Relaxed surfaces of SrNbO3 (Pnma)

Miller indices refer to the conventional cell with roughly a = 5.7 Å, b = 8.1 Å, c = 5.7 Å. A slab's termination, or an adsorbate's site, needn't be the most stable one. Unless it was free, the lattice is the bulk crystal's, which may come from another functional.

A (010) slab (8 Nb, 24 O and 8 Sr atoms), relaxed in RPBE with the first 20 atoms held:
40
Lattice="5.773 0 0 0 5.7751 0 0 0 29.84" pbc="T T F"
O 1.446 4.333 6.559
O 4.332 4.329 6.559
O 1.452 1.448 6.664
O 4.338 1.44 6.664
Nb 0.007 2.905 6.663
Nb 2.894 5.758 6.663
Sr 0.015 0.013 8.454
Sr 2.902 2.874 8.454
O 5.768 2.999 8.616
O 2.882 5.664 8.616
O 4.459 1.315 10.546
O 1.572 1.573 10.546
Nb 2.887 0 10.651
Nb 0 2.888 10.651
O 4.201 4.202 10.756
O 1.314 4.461 10.756
Sr 5.72 0 12.699
O 2.903 0.148 12.699
O 0.016 2.739 12.699
Sr 2.834 2.888 12.699
O 4.219 4.22 14.646
O 1.333 4.443 14.646
Nb 0.002 2.894 14.761
Nb 2.889 5.769 14.761
O 4.441 1.333 14.876
O 1.554 1.554 14.876
Sr 0.064 0.014 16.754
Sr 2.95 2.873 16.754
O 5.749 3.07 16.817
O 2.862 5.593 16.817
O 4.475 1.291 18.694
O 1.588 1.596 18.694
Nb 5.751 2.898 18.873
Nb 2.864 5.765 18.873
O 4.159 4.17 19.011
O 1.272 4.492 19.011
Sr 5.61 0.114 20.721
Sr 2.723 2.773 20.721
O 2.978 0.269 20.866
O 0.092 2.619 20.866

A (010) slab (8 Nb, 24 O and 8 Sr atoms), relaxed in RPBE with the first 20 atoms held:
40
Lattice="5.773 0 0 0 5.7751 0 0 0 29.84" pbc="T T F"
O 2.984 0.257 6.478
O 0.097 2.631 6.478
Sr 5.612 0.114 6.612
Sr 2.726 2.773 6.612
O 4.155 4.164 8.358
O 1.269 4.499 8.358
Nb 5.755 2.894 8.476
Nb 2.868 5.769 8.476
O 4.483 1.285 8.639
O 1.597 1.602 8.639
Sr 0.053 0 10.546
Sr 2.939 2.888 10.546
O 5.757 3.036 10.546
O 2.87 5.627 10.546
O 4.459 1.315 12.488
O 1.572 1.573 12.488
Nb 2.887 0 12.593
Nb 0 2.888 12.593
O 4.201 4.202 12.699
O 1.314 4.461 12.699
O 2.899 0.143 14.65
O 0.012 2.745 14.65
Sr 5.725 0.001 14.677
Sr 2.838 2.887 14.677
O 4.209 4.213 16.604
O 1.323 4.45 16.604
Nb 2.882 0.005 16.692
Nb 5.769 2.883 16.692
O 4.45 1.321 16.775
O 1.564 1.567 16.775
O 5.765 2.977 18.727
O 2.879 5.685 18.727
Sr 0.007 0.008 18.899
Sr 2.893 2.88 18.899
O 1.445 1.446 20.688
O 4.331 1.441 20.688
Nb 0.001 2.901 20.681
Nb 2.888 5.762 20.681
O 1.442 4.332 20.774
O 4.328 4.33 20.774
